Relaxed structures: Pnma SrHfO3(001) on Pnnm RuSb2(110)

2 cells of SrHfO3(001) on 3 of RuSb2(110), with [1-10] along [1-11]; the film is strained by −3.8% and −4.9% in the plane and +3.2% along its normal. The learned potential PET-MAD placed the film on the substrate, for up to three pairs of terminations. DFT then relaxed up to 6 Å on each side of the interface, with the rest of the substrate held and the rest of the film rigid, and the same atoms of each slab alone.

The interface (28 Hf, 84 O, 30 Ru, 60 Sb and 28 Sr atoms), relaxed in r2SCAN+rVV10:
230
Lattice="3.2012 8.9645 0 -9.6037 0 0 0 0 56" pbc="T T F"
Sb -6.402 3.891 6.622
Sb -3.2 3.891 6.622
Sb 0.001 3.891 6.622
Sb -4.799 8.887 7.566
Sb -1.598 8.887 7.566
Sb 1.603 8.887 7.566
Ru -8.003 2.451 8.252
Ru -4.802 2.451 8.252
Ru -1.601 2.451 8.252
Ru -6.402 6.933 8.338
Ru -3.201 6.933 8.338
Ru 0 6.933 8.338
Sb -4.798 4.994 9.148
Sb -1.597 4.994 9.148
Sb 1.604 4.994 9.148
Sb -6.401 1.89 10.313
Sb -3.199 1.89 10.313
Sb 0.002 1.89 10.313
Sb -6.402 8.002 10.71
Sb -3.201 8.002 10.71
Sb 0 8.002 10.71
Sb -4.802 4.89 11.979
Sb -1.601 4.89 11.979
Sb 1.601 4.89 11.979
Ru -6.403 2.922 12.764
Ru -3.201 2.922 12.764
Ru 0 2.922 12.764
Ru -4.802 7.405 12.764
Ru -1.601 7.405 12.764
Ru 1.601 7.405 12.764
Sb -8.003 0.955 13.549
Sb -4.802 0.955 13.549
Sb -1.601 0.955 13.549
Sb -6.402 6.853 14.81
Sb -3.201 6.853 14.81
Sb 0 6.853 14.81
Sb -6.403 3.994 15.17
Sb -3.201 3.994 15.17
Sb 0 3.994 15.17
Sb -8.003 0.928 16.431
Sb -4.802 0.928 16.431
Sb -1.601 0.928 16.431
Ru -8.003 3.442 17.216
Ru -4.802 3.442 17.216
Ru -1.601 3.442 17.216
Ru -6.403 7.925 17.216
Ru -3.201 7.925 17.216
Ru 0 7.925 17.216
Sb -4.802 5.957 18.001
Sb -1.601 5.957 18.001
Sb 1.601 5.957 18.001
Sb -6.403 2.891 19.262
Sb -3.201 2.891 19.262
Sb 0 2.891 19.262
Sb -6.403 0.032 19.622
Sb -3.201 0.032 19.622
Sb 0 0.032 19.622
Sb -4.802 5.93 20.883
Sb -1.601 5.93 20.883
Sb 1.601 5.93 20.883
Ru -6.403 3.962 21.668
Ru -3.201 3.962 21.668
Ru 0 3.962 21.668
Ru -4.802 8.445 21.668
Ru -1.601 8.445 21.668
Ru 1.601 8.445 21.668
Sb -8.003 1.994 22.453
Sb -4.802 1.994 22.453
Sb -1.601 1.994 22.453
Sb -6.409 7.827 23.699
Sb -3.19 7.84 23.707
Sb -0.019 7.909 23.772
Sb -6.409 4.98 24.09
Sb -3.146 4.995 24.086
Sb -0.026 5.032 24.139
Sb -4.945 1.846 25.193
Sb -1.485 1.852 25.251
Sb -7.997 1.958 25.42
Ru -4.724 4.341 26.009
Ru -3.204 8.846 26.048
Ru -6.312 8.851 26.037
Ru -3.271 0.098 26.171
Ru -1.584 4.347 26.188
Ru 1.534 4.565 26.225
Sb -4.797 6.88 26.781
Sb 1.546 7.122 26.981
Sb -1.682 6.992 27.249
Sb -3.32 2.625 27.503
Sb -6.214 4.642 28.044
Sb 0.035 3.569 28.062
O 1.84 7.245 29.11
O -7.35 0.403 29.468
O -3.933 2.514 29.612
O -0.659 4.882 29.622
O -3.635 5.378 30.033
O -0.585 0.998 30.091
Sr -5.159 7.363 30.255
Sr -5.213 0.607 30.396
Hf -8.333 1.713 30.463
Hf -1.874 6.205 30.502
Hf -4.963 3.978 30.603
Hf 1.336 8.534 30.557
Sr 1.458 5.184 30.665
O -6.705 2.94 30.81
Sr -1.862 2.98 30.806
O -0.473 7.642 30.821
O -3.055 7.41 31.832
O 0.326 2.99 31.971
O -5.794 5.357 31.952
O 2.352 7.671 31.973
O -2.539 0.866 32.058
O -7.961 0.704 32.19
O -4.035 3.338 32.24
O -1.512 5.206 32.219
O -5.236 0.875 32.939
O 1.149 5.432 33.042
Sr -6.742 2.914 33.429
Sr -0.346 7.444 33.448
Hf -3.551 8.6 33.446
Sr -0.383 0.781 33.519
Hf -3.561 1.837 33.548
Hf -0.309 4.118 33.544
Sr -3.579 5.344 33.538
Hf -6.724 6.329 33.532
O -1.868 2.9 33.975
O -5.141 7.466 34.002
O -2.405 7.552 34.827
O -3.017 0.446 34.93
O 0.848 3.125 34.893
O -6.17 4.936 34.877
O -7.2 0.826 35.142
O -4.551 2.712 35.113
O -0.797 5.309 35.142
O 1.852 7.195 35.113
O -0.321 0.722 35.988
O -3.522 5.204 35.988
Sr -5.101 0.696 36.479
Hf -8.353 1.883 36.484
Sr -2 3.067 36.49
Hf -5.151 4.123 36.485
Sr 1.301 5.178 36.479
Hf -1.95 6.365 36.484
Sr -5.201 7.55 36.49
Hf 1.251 8.605 36.485
O -6.783 3.05 36.979
O -0.381 7.532 36.979
O 0.099 2.937 37.826
O -3.102 7.419 37.826
O -2.549 1.051 37.855
O -5.75 5.533 37.855
O -7.903 0.696 38.114
O -4.15 3.292 38.087
O -1.501 5.178 38.114
O 2.252 7.775 38.087
O -5.183 0.809 38.961
O 1.22 5.291 38.961
Sr -0.398 0.827 39.451
Hf -3.55 1.882 39.458
Sr -6.702 2.936 39.462
Hf -0.349 4.123 39.458
Sr -3.599 5.309 39.451
Hf -6.751 6.364 39.458
Sr -0.299 7.418 39.462
Hf -3.55 8.606 39.458
O -1.922 2.964 39.952
O -5.123 7.446 39.952
O -2.951 0.471 40.828
O 0.804 3.067 40.798
O -6.152 4.954 40.828
O -2.398 7.549 40.798
O -7.2 0.826 41.088
O -4.551 2.712 41.06
O -0.797 5.309 41.088
O 1.852 7.195 41.06
O -0.321 0.722 41.934
O -3.522 5.204 41.934
Sr -5.101 0.696 42.425
Hf -8.353 1.883 42.43
Sr -2 3.067 42.436
Hf -5.151 4.123 42.431
Sr 1.301 5.178 42.425
Hf -1.95 6.365 42.43
Sr -5.201 7.55 42.436
Hf 1.251 8.605 42.431
O -6.783 3.05 42.925
O -0.381 7.532 42.925
O -2.549 1.051 43.801
O 0.099 2.937 43.772
O -5.75 5.533 43.801
O -3.102 7.419 43.772
O -4.15 3.292 44.033
O 2.252 7.775 44.033
O -7.903 0.696 44.06
O -1.501 5.178 44.06
O -5.178 0.805 44.937
O 1.224 5.288 44.937
Hf -3.555 1.912 45.418
Sr -6.699 2.933 45.369
Hf -0.371 4.141 45.416
Hf -6.756 6.394 45.418
Sr -0.297 7.415 45.369
Hf -3.573 8.623 45.416
Sr -0.387 0.808 45.461
Sr -3.588 5.29 45.461
O -1.83 2.838 45.918
O -5.031 7.321 45.918
O -2.943 0.419 46.721
O 0.835 3.03 46.691
O -6.145 4.901 46.721
O -2.366 7.512 46.691
O -7.344 0.812 47.001
O -4.46 2.869 46.977
O -0.941 5.294 47.001
O 1.942 7.351 46.977
Sr -5.195 0.857 48.425
Hf -8.421 2.109 48.395
Sr -2.008 3.121 48.393
Hf -5.338 4.277 48.404
Sr 1.207 5.339 48.425
Hf -2.018 6.591 48.395
Sr -5.209 7.604 48.393
Hf 1.065 8.759 48.404
O -0.246 0.626 48.459
O -3.447 5.108 48.459
O -6.58 2.772 48.971
O -0.177 7.255 48.971
O 0.137 3.416 49.349
O -3.064 7.898 49.349
O -3.012 1.219 49.362
O -6.213 5.701 49.362

The strained slab of Pnma SrHfO3(001) alone (28 Hf, 84 O and 28 Sr atoms), relaxed in r2SCAN+rVV10:
140
Lattice="3.2012 8.9645 0 -9.6037 0 0 0 0 33.6" pbc="T T F"
O -7.237 0.298 6.913
O -4.069 2.505 6.908
O -0.836 4.782 6.912
O 2.332 6.989 6.906
O -0.522 0.962 7.294
O -3.724 5.443 7.294
O -6.833 3.074 7.803
Sr 1.32 5.074 7.848
O -0.43 7.555 7.811
Sr -5.082 0.591 7.851
Hf -8.277 1.607 7.857
Sr -1.896 2.865 7.878
Hf -4.951 3.926 7.851
Hf -1.876 6.089 7.858
Sr -5.098 7.346 7.878
Hf 1.452 8.409 7.851
O -2.635 0.822 9.305
O 0.288 2.903 9.28
O -5.84 5.303 9.303
O -2.916 7.383 9.281
O -7.944 0.654 9.549
O -4.113 3.308 9.524
O -1.546 5.131 9.547
O 2.295 7.793 9.522
O -5.281 0.911 10.314
O 1.117 5.399 10.312
Hf -3.55 1.816 10.847
Sr -6.719 2.931 10.785
Hf -0.319 4.078 10.849
Hf -6.753 6.298 10.846
Sr -0.32 7.417 10.783
Hf -3.521 8.559 10.85
Sr -0.397 0.795 10.885
Sr -3.6 5.276 10.885
O -1.903 2.902 11.315
O -5.105 7.384 11.315
O -2.996 0.426 12.236
O 0.837 3.078 12.207
O -6.197 4.908 12.235
O -2.365 7.56 12.207
O -7.203 0.795 12.481
O -4.554 2.681 12.452
O -0.8 5.277 12.481
O 1.849 7.163 12.452
O -0.324 0.691 13.327
O -3.525 5.173 13.327
Sr -5.105 0.665 13.818
Hf -8.356 1.852 13.823
Sr -2.003 3.036 13.829
Hf -5.154 4.092 13.824
Sr 1.298 5.147 13.818
Hf -1.953 6.334 13.823
Sr -5.204 7.518 13.829
Hf 1.248 8.574 13.824
O -6.786 3.019 14.318
O -0.384 7.501 14.318
O -2.552 1.02 15.194
O 0.096 2.906 15.165
O -5.753 5.502 15.194
O -3.105 7.388 15.165
O -4.153 3.261 15.426
O 2.249 7.744 15.426
O -7.906 0.665 15.453
O -1.504 5.147 15.453
O -5.186 0.778 16.3
O 1.217 5.26 16.3
Sr -0.401 0.796 16.79
Hf -3.553 1.85 16.797
Sr -6.705 2.905 16.801
Hf -0.352 4.092 16.797
Sr -3.602 5.278 16.79
Hf -6.755 6.333 16.797
Sr -0.302 7.387 16.801
Hf -3.553 8.575 16.797
O -1.925 2.933 17.291
O -5.126 7.415 17.291
O 0.801 3.036 18.137
O -2.401 7.518 18.137
O -2.954 0.44 18.167
O -6.155 4.922 18.167
O -7.203 0.795 18.427
O -4.554 2.681 18.399
O -0.8 5.277 18.427
O 1.849 7.163 18.399
O -0.324 0.691 19.273
O -3.525 5.173 19.273
Sr -5.105 0.665 19.764
Hf -8.356 1.852 19.769
Sr -2.003 3.036 19.775
Hf -5.154 4.092 19.77
Sr 1.298 5.147 19.764
Hf -1.953 6.334 19.769
Sr -5.204 7.518 19.775
Hf 1.248 8.574 19.77
O -6.786 3.019 20.264
O -0.384 7.501 20.264
O -2.552 1.02 21.14
O 0.096 2.906 21.111
O -5.753 5.502 21.14
O -3.105 7.388 21.111
O -7.906 0.665 21.399
O -4.153 3.261 21.372
O -1.504 5.147 21.399
O 2.249 7.744 21.372
O -5.181 0.774 22.276
O 1.221 5.256 22.276
Sr -6.702 2.902 22.708
Sr -0.3 7.384 22.708
Sr -0.39 0.776 22.8
Hf -3.558 1.88 22.757
Hf -0.375 4.11 22.755
Sr -3.591 5.259 22.8
Hf -6.76 6.363 22.757
Hf -3.576 8.592 22.755
O -1.833 2.807 23.257
O -5.034 7.289 23.257
O 0.832 2.999 24.03
O -2.369 7.481 24.03
O -2.947 0.388 24.06
O -6.148 4.87 24.06
O -7.347 0.78 24.34
O -4.463 2.837 24.316
O -0.944 5.263 24.34
O 1.939 7.32 24.316
Hf -8.424 2.077 25.734
Sr -2.011 3.09 25.733
Hf -5.341 4.246 25.743
Hf -2.021 6.56 25.734
Sr -5.212 7.572 25.733
Hf 1.061 8.728 25.743
O -0.249 0.594 25.799
Sr -5.198 0.826 25.764
O -3.45 5.077 25.799
Sr 1.204 5.308 25.764
O -6.583 2.741 26.31
O -0.181 7.223 26.31
O -3.015 1.188 26.701
O 0.134 3.384 26.689
O -6.216 5.67 26.701
O -3.067 7.867 26.689

The interface (28 Hf, 84 O, 30 Ru, 60 Sb and 28 Sr atoms), relaxed in r2SCAN+rVV10:
230
Lattice="3.2012 8.9645 0 -9.6037 0 0 0 0 57.6" pbc="T T F"
Sb -6.402 3.891 7.158
Sb -3.2 3.891 7.158
Sb 0.001 3.891 7.158
Sb -4.799 8.887 8.102
Sb -1.598 8.887 8.102
Sb 1.603 8.887 8.102
Ru -8.003 2.451 8.787
Ru -4.802 2.451 8.787
Ru -1.601 2.451 8.787
Ru -6.402 6.933 8.874
Ru -3.201 6.933 8.874
Ru 0 6.933 8.874
Sb -4.798 4.994 9.684
Sb -1.597 4.994 9.684
Sb 1.604 4.994 9.684
Sb -6.401 1.89 10.848
Sb -3.199 1.89 10.848
Sb 0.002 1.89 10.848
Sb -6.402 8.002 11.246
Sb -3.201 8.002 11.246
Sb 0 8.002 11.246
Sb -4.802 4.89 12.515
Sb -1.601 4.89 12.515
Sb 1.601 4.89 12.515
Ru -6.403 2.922 13.3
Ru -3.201 2.922 13.3
Ru 0 2.922 13.3
Ru -4.802 7.405 13.3
Ru -1.601 7.405 13.3
Ru 1.601 7.405 13.3
Sb -8.003 0.955 14.085
Sb -4.802 0.955 14.085
Sb -1.601 0.955 14.085
Sb -6.402 6.853 15.346
Sb -3.201 6.853 15.346
Sb 0 6.853 15.346
Sb -6.403 3.994 15.706
Sb -3.201 3.994 15.706
Sb 0 3.994 15.706
Sb -8.003 0.928 16.966
Sb -4.802 0.928 16.966
Sb -1.601 0.928 16.966
Ru -8.003 3.442 17.752
Ru -4.802 3.442 17.752
Ru -1.601 3.442 17.752
Ru -6.403 7.925 17.752
Ru -3.201 7.925 17.752
Ru 0 7.925 17.752
Sb -4.802 5.957 18.537
Sb -1.601 5.957 18.537
Sb 1.601 5.957 18.537
Sb -6.403 2.891 19.798
Sb -3.201 2.891 19.798
Sb 0 2.891 19.798
Sb -6.403 0.032 20.158
Sb -3.201 0.032 20.158
Sb 0 0.032 20.158
Sb -4.802 5.93 21.419
Sb -1.601 5.93 21.419
Sb 1.601 5.93 21.419
Ru -6.403 3.962 22.204
Ru -3.201 3.962 22.204
Ru 0 3.962 22.204
Ru -4.802 8.445 22.204
Ru -1.601 8.445 22.204
Ru 1.601 8.445 22.204
Sb -8.003 1.994 22.989
Sb -4.802 1.994 22.989
Sb -1.601 1.994 22.989
Sb -6.396 7.825 24.217
Sb -3.189 7.837 24.241
Sb -0.012 7.914 24.287
Sb -6.402 4.987 24.618
Sb -3.174 4.99 24.625
Sb -0.027 5.034 24.657
Sb -4.879 1.898 25.774
Sb -1.495 1.9 25.821
Sb -7.995 1.952 25.94
Ru -4.811 4.42 26.634
Ru -6.315 8.846 26.574
Ru -3.2 8.876 26.565
Ru -3.208 0.108 26.674
Ru -1.603 4.418 26.702
Ru 1.612 4.568 26.734
Sb -4.769 6.916 27.324
Sb 1.537 7.068 27.284
Sb -1.678 7.039 27.745
Sb -3.249 2.758 28.198
Sb -6.316 3.53 28.543
Sb -0.057 3.651 28.601
Sr 0.088 0.286 29.814
O -5.571 4.562 30.205
O -0.738 4.738 30.23
O 1.316 8.353 30.839
O -4.896 7.19 30.86
O -7.601 0.997 30.996
O -1.28 2.1 31.049
Sr -3.11 4.673 31.296
Sr -0.246 6.725 31.441
O -4.733 0.202 31.506
Hf -2.798 0.956 31.62
Sr -5.977 2.575 31.59
Hf -6.268 5.906 31.61
Hf -3.44 8.357 31.611
Hf 0.088 3.41 31.686
O 1.669 4.717 31.746
O -3.699 2.663 32.763
O -2.53 6.687 32.758
O -1.068 4.422 32.938
O -5.212 4.918 32.955
O -6.813 6.961 33.212
O -2.348 0.508 33.445
O 0.652 2.495 33.36
O -3.847 8.809 33.45
O -6.313 2.507 34.017
O 0.068 6.911 33.952
Sr -4.677 0.127 34.527
Hf -4.646 3.511 34.465
Sr -7.85 4.628 34.505
Hf -1.509 5.793 34.456
Hf -7.883 1.298 34.588
Sr -1.505 2.472 34.594
Sr -4.72 6.858 34.574
Hf 1.713 7.998 34.55
O -9.477 0.155 35.029
O -3.148 4.746 34.988
O -4.036 2.167 35.837
O -0.39 4.729 35.823
O -6.702 0.402 36.033
O 2.221 6.626 35.985
O -5.695 4.388 36.133
O 0.708 8.87 36.133
O -8.343 2.502 36.161
O -1.941 6.984 36.161
O -1.465 2.397 37.007
O -4.666 6.88 37.007
Sr 0.058 0.261 37.509
Hf -3.094 1.316 37.504
Sr -6.245 2.372 37.498
Hf 0.107 3.558 37.503
Sr -3.144 4.743 37.509
Hf -6.295 5.799 37.504
Sr 0.157 6.854 37.498
Hf -3.094 8.041 37.503
O -4.726 0.243 37.998
O 1.677 4.725 37.998
O -7.447 0.13 38.845
O -1.044 4.612 38.845
O -3.692 2.727 38.874
O -6.894 7.209 38.874
O -2.093 0.486 39.106
O 0.557 2.372 39.133
O -5.294 4.968 39.106
O -2.644 6.854 39.133
O -6.326 2.485 39.98
O 0.076 6.967 39.98
Sr -4.644 0.129 40.482
Hf -7.895 1.317 40.477
Sr -1.541 2.503 40.471
Hf -4.694 3.557 40.477
Sr -7.845 4.612 40.482
Hf -1.493 5.799 40.477
Sr -4.743 6.985 40.471
Hf 1.709 8.04 40.477
O -9.468 0.157 40.971
O -3.066 4.639 40.971
O -6.743 0.261 41.817
O -4.095 2.147 41.847
O -0.34 4.743 41.817
O 2.308 6.629 41.847
O -8.343 2.502 42.108
O -5.695 4.388 42.079
O -1.941 6.984 42.108
O 0.708 8.87 42.079
O -1.465 2.397 42.953
O -4.666 6.88 42.953
Sr -6.245 2.372 43.444
Hf 0.107 3.558 43.45
Sr 0.157 6.854 43.444
Hf -3.094 8.041 43.45
Sr 0.058 0.261 43.455
Hf -3.094 1.316 43.45
Sr -3.144 4.743 43.455
Hf -6.295 5.799 43.45
O -4.726 0.243 43.945
O 1.677 4.725 43.945
O -7.447 0.13 44.792
O -3.692 2.727 44.821
O -1.044 4.612 44.792
O -6.894 7.209 44.821
O -2.093 0.486 45.052
O 0.557 2.372 45.08
O -5.294 4.968 45.052
O -2.644 6.854 45.08
O -6.284 2.429 45.917
O 0.118 6.911 45.917
Sr -4.698 0.158 46.384
Hf -7.877 1.3 46.427
Hf -4.723 3.587 46.438
Sr -7.899 4.641 46.384
Hf -1.475 5.782 46.427
Hf 1.68 8.069 46.438
Sr -1.523 2.484 46.477
Sr -4.725 6.966 46.477
O -9.48 0.178 46.894
O -3.078 4.66 46.894
O -3.972 2.103 47.671
O -7.173 6.585 47.671
O -8.43 2.711 47.802
O -2.028 7.194 47.802
O -6.889 0.331 47.963
O -0.486 4.814 47.963
O -5.646 4.394 48.095
O 0.757 8.877 48.095
O -1.478 2.413 49.295
O -4.68 6.895 49.295
Sr -9.497 0.176 49.352
Hf -3.27 1.449 49.383
Hf 0.317 3.365 49.423
Sr -3.094 4.658 49.352
Hf -6.471 5.932 49.383
Hf -2.884 7.848 49.423
Sr -6.289 2.382 49.542
Sr 0.114 6.865 49.542
O -4.722 0.214 49.996
O -7.923 4.696 49.996
O -4.114 2.875 50.4
O 2.288 7.358 50.4
O -8.453 1.946 50.455
O -2.051 6.429 50.455

The strained slab of Pnma SrHfO3(001) alone (28 Hf, 84 O and 28 Sr atoms), relaxed in r2SCAN+rVV10:
140
Lattice="3.2012 8.9645 0 -9.6037 0 0 0 0 33.6" pbc="T T F"
O -7.305 0.665 6.84
O -0.903 5.146 6.839
O -5.256 4.229 6.871
O 1.146 8.71 6.872
O -1.451 2.416 7.271
O -4.654 6.899 7.271
Sr -9.48 0.227 7.737
Sr -3.078 4.71 7.736
Hf -2.895 1.17 7.878
Sr -6.267 2.441 7.927
Hf -0.072 3.725 7.855
Hf -6.097 5.652 7.877
Sr 0.134 6.923 7.927
Hf -3.273 8.208 7.856
O -4.68 0.197 7.982
O -7.881 4.679 7.982
O -3.722 2.693 9.185
O -6.923 7.175 9.186
O 0.715 2.269 9.303
O -2.487 6.75 9.302
O -0.902 4.394 9.489
O -4.103 8.876 9.49
O -2.164 0.52 9.578
O -5.366 5.002 9.577
O -6.306 2.472 10.375
O 0.095 6.955 10.375
Sr -4.646 0.138 10.797
Hf -4.651 3.523 10.836
Sr -7.847 4.62 10.796
Hf 1.751 8.005 10.837
Hf -7.889 1.32 10.853
Sr -1.481 2.456 10.889
Hf -1.487 5.803 10.853
Sr -4.684 6.938 10.889
O -9.482 0.192 11.35
O -3.08 4.674 11.35
O -6.714 0.302 12.231
O -4.067 2.133 12.198
O -0.312 4.785 12.231
O 2.336 6.615 12.198
O -5.679 4.386 12.447
O 0.724 8.868 12.447
O -8.327 2.499 12.476
O -1.925 6.982 12.476
O -1.449 2.395 13.322
O -4.65 6.877 13.322
Sr 0.074 0.258 13.824
Hf -3.078 1.314 13.819
Sr -6.229 2.369 13.812
Hf 0.123 3.556 13.818
Sr -3.128 4.741 13.824
Hf -6.279 5.796 13.819
Sr 0.173 6.852 13.812
Hf -3.078 8.038 13.818
O -4.71 0.241 14.313
O -7.911 4.723 14.313
O -7.431 0.128 15.16
O -3.676 2.724 15.189
O -1.028 4.61 15.16
O -6.878 7.207 15.189
O -2.077 0.483 15.42
O 0.573 2.369 15.448
O -5.278 4.966 15.42
O -2.628 6.851 15.448
O -6.31 2.482 16.295
O 0.092 6.964 16.295
Sr -4.628 0.127 16.796
Hf -7.879 1.314 16.791
Sr -1.525 2.5 16.785
Hf -4.678 3.555 16.791
Sr -7.829 4.609 16.796
Hf -1.477 5.797 16.791
Sr -4.727 6.982 16.785
Hf 1.725 8.037 16.791
O -9.452 0.155 17.286
O -3.05 4.637 17.286
O -6.726 0.258 18.131
O -0.324 4.74 18.131
O -4.079 2.144 18.162
O 2.324 6.627 18.162
O -8.327 2.499 18.422
O -5.679 4.386 18.394
O -1.925 6.982 18.422
O 0.724 8.868 18.394
O -1.449 2.395 19.268
O -4.65 6.877 19.268
Sr 0.074 0.258 19.77
Hf -3.078 1.314 19.765
Sr -6.229 2.369 19.759
Hf 0.123 3.556 19.764
Sr -3.128 4.741 19.77
Hf -6.279 5.796 19.765
Sr 0.173 6.852 19.759
Hf -3.078 8.038 19.764
O -4.71 0.241 20.259
O -7.911 4.723 20.259
O -7.431 0.128 21.106
O -3.676 2.724 21.135
O -1.028 4.61 21.106
O -6.878 7.207 21.135
O -2.077 0.483 21.367
O 0.573 2.369 21.394
O -5.278 4.966 21.367
O -2.628 6.851 21.394
O -6.268 2.427 22.232
O 0.134 6.909 22.232
Sr -4.682 0.156 22.698
Hf -7.861 1.297 22.741
Sr -7.883 4.638 22.698
Hf -1.459 5.78 22.741
Sr -1.507 2.481 22.791
Hf -4.707 3.584 22.752
Sr -4.709 6.964 22.791
Hf 1.696 8.067 22.752
O -9.464 0.175 23.209
O -3.062 4.658 23.209
O -3.956 2.1 23.986
O -7.157 6.583 23.986
O -8.414 2.709 24.116
O -2.012 7.191 24.116
O -6.873 0.329 24.278
O -0.47 4.811 24.278
O -5.63 4.392 24.409
O 0.773 8.874 24.409
O -1.462 2.41 25.61
O -4.664 6.892 25.61
Sr -9.481 0.173 25.666
Hf -3.254 1.447 25.698
Hf 0.333 3.363 25.737
Sr -3.078 4.656 25.666
Hf -6.455 5.929 25.698
Hf -2.868 7.845 25.737
Sr -6.273 2.38 25.857
Sr 0.13 6.862 25.857
O -4.706 0.211 26.311
O -7.907 4.694 26.311
O -4.098 2.873 26.715
O 2.304 7.355 26.715
O -8.437 1.944 26.769
O -2.035 6.426 26.769
